Relaxed point defects in GaAl7N8 (Cm)

Each is one defect in a periodic cell, named by the atoms that it adds and removes. Nearby atoms may have rearranged, and its site needn't be the most stable one. Unless it was free, the lattice is the bulk crystal's, which may come from another functional.

Al in place of one N atom (Al29Ga4N31, charge -4), loosely relaxed in r2SCAN:
64
Lattice="-5.009 -6.2308 -5.3956 5.009 -6.2308 5.3956 -5.0095 -6.2308 5.397" pbc="T T T"
Ga -4.981 -6.23 -5.343
Al -5.053 -7.828 -2.736
Al -2.751 -6.231 -2.463
N -4.739 -6.231 -1.858
N -4.384 -9.335 -1.817
Al -2.481 -9.303 -1.763
Al -2.481 -3.158 -1.763
Al -2.031 -6.231 -0.304
N -1.941 -12.461 0.024
N -1.935 -9.452 0.037
N -6.99 -9.391 0.01
Ga -5.072 -9.41 0.015
Al -0.044 -9.247 0.013
Al -4.794 -6.231 0.039
Al -0.044 -3.214 0.014
N -1.935 -3.009 0.037
Al -7.591 -11.065 0.91
N -4.373 -10.972 0.906
Al -2.503 -10.945 0.929
N 0.515 -10.783 0.87
N 0.515 -1.678 0.87
Al -2.613 -7.957 0.999
N -4.523 -7.872 1.018
N 0.752 -7.856 0.986
N 0.752 -4.606 0.986
Al -2.615 -4.503 0.999
N -6.789 -14.211 2.566
N -6.787 -10.709 2.566
N -1.919 -14.068 2.703
Al -4.969 -13.992 2.713
Al -4.968 -10.93 2.713
N -1.918 -10.855 2.703
Al -0.043 -10.864 2.661
N -1.882 -7.874 2.745
Al 0.023 -7.801 2.692
Al 0.022 -4.66 2.692
N -1.883 -4.586 2.745
Al -5.045 -7.821 2.784
N -4.181 -12.462 3.492
Al -2.462 -6.23 3.474
N -4.408 -15.551 3.638
Al -2.298 -12.462 3.635
N -4.407 -9.372 3.638
N 0.625 -9.357 3.579
N -4.372 -6.231 3.565
N 0.618 -6.23 3.573
Al 2.504 -6.231 3.629
Al -2.526 -15.558 3.651
Al -2.525 -9.365 3.651
N -1.819 -6.23 5.197
Ga -4.827 -12.462 5.408
N -1.981 -9.301 5.405
Ga -0.063 -9.283 5.411
Al 0.014 -6.23 5.358
N -1.826 -12.461 5.483
N 0.635 -7.72 6.302
Al 2.505 -7.746 6.324
Al -2.582 -7.628 6.303
Al -2.398 -14.052 6.356
Al -2.399 -10.871 6.357
N 0.485 -10.82 6.414
N -1.9 -14.002 8.184
N -1.901 -10.92 8.185
Al -0.037 -10.872 8.18

Al in place of one N atom (Al29Ga4N31, charge +3, atomic moments summing to 0.5 μB), loosely relaxed in r2SCAN:
64
Lattice="-5.009 -6.2308 -5.3956 5.009 -6.2308 5.3956 -5.0095 -6.2308 5.397" pbc="T T T"
Al -3.334 -6.23 -3.374
Al -5.082 -7.885 -2.596
N -4.363 -9.368 -1.79
Al -2.482 -9.341 -1.757
N -4.372 -6.23 -1.815
Al -2.483 -3.12 -1.758
Al -2.173 -6.232 -1.271
N -1.968 -12.461 0.036
Ga -4.967 -9.322 0.026
N -6.917 -9.246 -0.022
Al -4.942 -6.231 0.048
N -6.939 -12.461 0.136
Al -4.982 -12.462 0.053
N -1.873 -9.334 0.053
Al 0.044 -9.347 0.069
N -1.872 -3.126 0.053
Al 0.045 -3.113 0.069
Al -2.53 -10.902 0.94
Al -7.313 -10.737 0.858
N 0.741 -10.966 1.049
N -4.431 -10.92 0.964
N -4.393 -7.767 0.978
Al -2.534 -7.843 1.018
N 0.643 -7.821 0.975
Al -2.53 -4.618 1.019
N 0.645 -4.637 0.976
N 0.741 -1.494 1.049
N -1.91 -14.035 2.714
N -1.91 -10.887 2.714
Al 0.021 -7.77 2.749
Al -4.974 -14.005 2.759
N -6.946 -13.908 2.759
N -6.948 -11.015 2.759
Al -4.975 -10.918 2.76
Al -0.074 -10.806 2.8
Al -5.019 -7.787 2.751
N -1.887 -7.78 2.766
N -1.886 -4.681 2.767
Al 0.022 -4.691 2.75
Al -2.532 -15.565 3.61
N -4.305 -12.461 3.551
Al -2.446 -12.461 3.625
Al -2.532 -9.357 3.609
N 0.645 -9.324 3.605
N -4.384 -6.231 3.601
Al 2.487 -6.23 3.62
N -4.429 -15.583 3.656
N -4.43 -9.34 3.657
Al -2.5 -6.231 3.658
N 0.587 -6.231 3.657
Ga -4.948 -12.459 5.405
N -1.84 -12.461 5.414
N -1.906 -9.445 5.373
Ga 0.043 -9.37 5.421
Ga 4.952 -6.23 5.367
Al -2.474 -13.97 6.338
Al -2.473 -10.952 6.338
Al -2.303 -7.955 6.254
Al 2.48 -7.79 6.335
N 0.62 -10.927 6.372
N 0.578 -7.773 6.36
N -1.897 -14.027 8.137
N -1.896 -10.895 8.137
Al -0.009 -10.905 8.146

Al in place of one N atom (Al29Ga4N31, charge +1, atomic moments summing to 0.5 μB), loosely relaxed in r2SCAN:
64
Lattice="-5.009 -6.2308 -5.3956 5.009 -6.2308 5.3956 -5.0095 -6.2308 5.397" pbc="T T T"
Al -5.023 -7.759 -2.726
N -4.41 -9.346 -1.9
Al -2.527 -9.338 -1.854
Al -2.525 -6.214 -1.78
Al -2.499 -3.126 -1.772
N -4.434 -6.259 -1.729
Al -0.161 -9.166 -0.153
Ga -4.956 -9.249 -0.109
N -6.939 -12.402 0.025
N -7.008 -9.413 0.025
N -2.023 -9.325 -0.02
N -1.978 -6.232 0.023
Ga -0.034 -6.198 0.007
N -1.917 -3.111 0.026
Al -0.016 -3.112 0.013
N -4.555 -10.933 0.944
Al -2.519 -10.905 0.897
N -4.424 -7.777 0.914
Al -2.54 -7.765 0.931
N 0.565 -7.788 0.897
Al -2.53 -4.665 0.908
N 0.598 -4.633 0.91
N 0.57 -1.597 0.899
Al -6.506 -10.898 1.075
N -6.934 -13.984 2.699
Al -5.033 -13.971 2.669
N -1.901 -14.034 2.71
N -1.91 -10.897 2.694
Al -5.037 -7.835 2.671
N -1.899 -7.784 2.707
Al -0.014 -7.813 2.681
N -1.933 -4.667 2.705
Al -0.043 -4.672 2.665
Al 0.031 -10.892 2.832
N -6.696 -10.906 2.899
Al -4.826 -10.905 2.905
N -4.414 -6.29 3.429
N -4.458 -15.528 3.507
N 0.561 -6.228 3.537
Al 2.454 -6.242 3.538
Al -2.555 -15.584 3.576
N -4.323 -12.506 3.602
Al -2.447 -12.492 3.62
N -4.359 -9.305 3.636
Al -2.478 -9.312 3.618
N 0.611 -9.31 3.636
Al -2.533 -6.225 3.577
Ga 4.844 -6.3 5.247
Al 0.081 -6.312 5.312
N -1.913 -12.48 5.426
Al -0.017 -12.46 5.444
N -1.97 -9.327 5.421
Ga -0.031 -9.344 5.445
N 2.896 -6.256 5.364
Al -3.826 -17.147 6.102
Al -2.554 -14.038 6.31
Al -2.521 -10.905 6.3
N 0.594 -10.931 6.322
Al -2.556 -7.761 6.309
Al 2.475 -7.817 6.321
N 0.59 -7.748 6.32
N -1.928 -14.047 8.089
N -1.924 -10.908 8.094
Al -0.026 -10.913 8.09

Al in place of one N atom (Al29Ga4N31, charge +5, atomic moments summing to 0.4 μB), loosely relaxed in r2SCAN:
64
Lattice="-5.009 -6.2308 -5.3956 5.009 -6.2308 5.3956 -5.0095 -6.2308 5.397" pbc="T T T"
Al -5.05 -7.805 -2.696
N -4.434 -9.364 -1.867
Al -2.551 -9.36 -1.882
N -4.439 -6.257 -1.805
Al -2.546 -6.247 -1.837
Al -2.351 -3.081 -1.614
Al -0.23 -9.155 -0.225
Ga -4.95 -9.271 -0.064
Ga -0.103 -0.173 -0.101
N -2.032 -9.356 -0.029
Al -4.99 -6.216 0.003
N -1.966 -6.244 -0.024
Ga -0.035 -6.212 -0.01
N -7.081 -9.391 0.111
N -1.859 -3.136 0.106
Al 0.029 -3.144 0.051
Al -6.584 -11.054 0.809
N -4.597 -10.981 0.894
Al -2.591 -10.917 0.873
N 0.675 -7.988 0.936
N -4.454 -7.752 0.921
Al -2.563 -7.771 0.897
Al -2.5 -4.699 0.949
N 0.617 -4.686 0.929
N 0.612 -1.572 0.932
Al -5.041 -14.027 2.639
N -7.001 -10.834 2.626
N -6.928 -14.016 2.675
N -2.026 -10.91 2.668
Al -5.023 -7.808 2.698
N -1.944 -7.808 2.665
Al -0.086 -7.77 2.688
N -1.921 -4.693 2.739
Al -0.032 -4.7 2.694
N -1.929 -14.047 2.757
Al -4.964 -10.904 2.788
Al -0.227 -10.99 2.954
N 0.689 -9.403 3.392
N 0.607 -6.274 3.527
Al 2.481 -6.227 3.54
N -4.46 -15.589 3.556
Al -2.565 -15.617 3.604
N -4.441 -12.497 3.561
Al -2.562 -12.498 3.583
N -4.467 -9.342 3.623
Al -2.57 -9.321 3.587
N -4.415 -6.236 3.559
Al -2.511 -6.25 3.585
N -1.88 -12.387 5.332
N -1.815 -6.351 5.322
Al 0.1 -6.405 5.284
N -1.953 -9.355 5.353
Ga -0.022 -9.389 5.421
N 2.997 -6.243 5.393
Al -2.368 -13.851 6.238
Al -2.507 -10.888 6.284
N 0.624 -10.947 6.299
Al -2.499 -7.799 6.281
N 0.65 -7.829 6.286
Al 2.516 -7.829 6.367
Al -3.381 -15.821 7.058
N -1.938 -14.068 8.068
N -1.912 -10.919 8.069
Al -0.027 -10.919 8.066

Al in place of one N atom (Al29Ga4N31, charge -1, atomic moments summing to 0.5 μB), loosely relaxed in r2SCAN:
64
Lattice="-5.009 -6.2308 -5.3956 5.009 -6.2308 5.3956 -5.0095 -6.2308 5.397" pbc="T T T"
Al -5.043 -7.83 -2.748
Al -2.672 -6.23 -2.157
N -4.564 -6.231 -1.938
N -4.379 -9.328 -1.837
Al -2.494 -9.303 -1.788
Al -2.494 -3.158 -1.788
Al -1.902 -6.231 -0.079
N -1.96 -12.461 0.003
Ga -5.039 -9.381 -0.025
N -1.92 -9.386 0.035
N -6.956 -9.318 -0.018
Al -0.008 -9.294 0.023
Al -4.815 -6.231 -0.003
Al -0.008 -3.167 0.023
N -1.92 -3.075 0.035
Al -7.53 -10.868 0.814
N -4.407 -10.951 0.899
Al -2.525 -10.937 0.903
N 0.602 -10.862 0.88
N 0.602 -1.599 0.88
N 0.762 -7.879 0.977
N -4.511 -7.844 0.991
N 0.761 -4.582 0.977
Al -2.65 -7.999 1.119
Al -2.65 -4.462 1.118
N -6.914 -14.062 2.561
N -6.914 -10.86 2.561
Al -0.034 -10.862 2.647
Al -5.013 -13.977 2.693
N -1.902 -14.048 2.672
Al -5.014 -10.945 2.693
N -1.902 -10.875 2.672
Al 0.012 -7.799 2.69
Al 0.011 -4.662 2.69
N -1.897 -7.875 2.823
Al -5.051 -7.806 2.768
N -1.897 -4.586 2.822
N -4.213 -12.461 3.459
N -4.448 -15.536 3.616
Al -2.545 -15.511 3.638
Al -2.358 -12.461 3.579
N -4.448 -9.387 3.616
Al -2.545 -9.412 3.638
N 0.63 -9.364 3.558
N -4.383 -6.231 3.553
Al -2.486 -6.23 3.556
N 0.568 -6.231 3.59
Al 2.471 -6.231 3.613
Ga -4.695 -12.462 5.388
N -1.812 -12.461 5.413
N -1.947 -9.374 5.378
Ga -0.03 -9.311 5.371
N -1.928 -6.23 5.371
Al -0.027 -6.23 5.382
Ga 4.998 -6.231 5.387
Al -2.521 -7.823 6.21
Al -2.39 -14.019 6.344
Al -2.39 -10.903 6.344
Al 2.484 -7.755 6.299
N 0.602 -7.74 6.295
N 0.497 -10.848 6.386
N -1.905 -14.015 8.169
N -1.905 -10.907 8.169
Al -0.042 -10.886 8.164

Al in place of one N atom (Al29Ga4N31, charge -3, atomic moments summing to 0.4 μB), loosely relaxed in r2SCAN:
64
Lattice="-5.009 -6.2308 -5.3956 5.009 -6.2308 5.3956 -5.0095 -6.2308 5.397" pbc="T T T"
Al -5.052 -7.825 -2.736
Al -2.715 -6.23 -2.374
N -4.645 -6.231 -1.901
N -4.382 -9.331 -1.824
Al -2.483 -9.298 -1.762
Al -2.483 -3.163 -1.762
Al -1.997 -6.231 -0.24
N -1.957 -12.461 0.017
Ga -0.004 -12.461 0.013
N -1.918 -9.466 0.041
N -6.977 -9.357 -0.005
Ga -5.056 -9.396 0.001
Al -0.025 -9.277 0.025
Al -4.758 -6.231 0.022
Al -0.025 -3.184 0.025
N -1.918 -2.994 0.041
Al -7.556 -10.963 0.858
N -4.395 -10.967 0.909
Al -2.521 -10.951 0.927
N 0.563 -10.834 0.879
N 0.563 -1.627 0.879
Al -2.613 -7.989 1.024
N -4.519 -7.873 1.012
N 0.762 -7.87 0.987
N 0.762 -4.591 0.987
Al -2.613 -4.472 1.024
N -6.842 -14.157 2.553
N -6.842 -10.765 2.553
N -1.914 -14.051 2.699
Al -4.994 -13.987 2.713
Al -4.994 -10.935 2.713
N -1.914 -10.872 2.699
Al -0.043 -10.867 2.66
Al 0.016 -7.802 2.691
Al 0.016 -4.659 2.691
N -1.889 -7.878 2.776
Al -5.048 -7.818 2.774
N -1.889 -4.583 2.775
N -4.207 -12.461 3.487
Al -2.474 -6.23 3.496
N -4.426 -15.545 3.635
Al -2.536 -15.539 3.642
Al -2.342 -12.461 3.625
N -4.426 -9.377 3.635
Al -2.536 -9.383 3.642
N 0.627 -9.361 3.571
N -4.381 -6.231 3.557
N 0.591 -6.231 3.584
Al 2.487 -6.23 3.623
N -1.875 -6.23 5.268
Ga -4.808 -12.461 5.416
N -1.968 -9.335 5.39
Ga -0.047 -9.296 5.396
Al -0.011 -6.23 5.372
N -1.802 -12.461 5.452
Al -2.547 -7.729 6.253
N 0.614 -7.725 6.304
Al 2.488 -7.74 6.323
Al -2.39 -14.031 6.353
Al -2.39 -10.891 6.353
N 0.49 -10.819 6.408
N -1.904 -14.009 8.181
N -1.904 -10.914 8.181
Al -0.039 -10.874 8.17
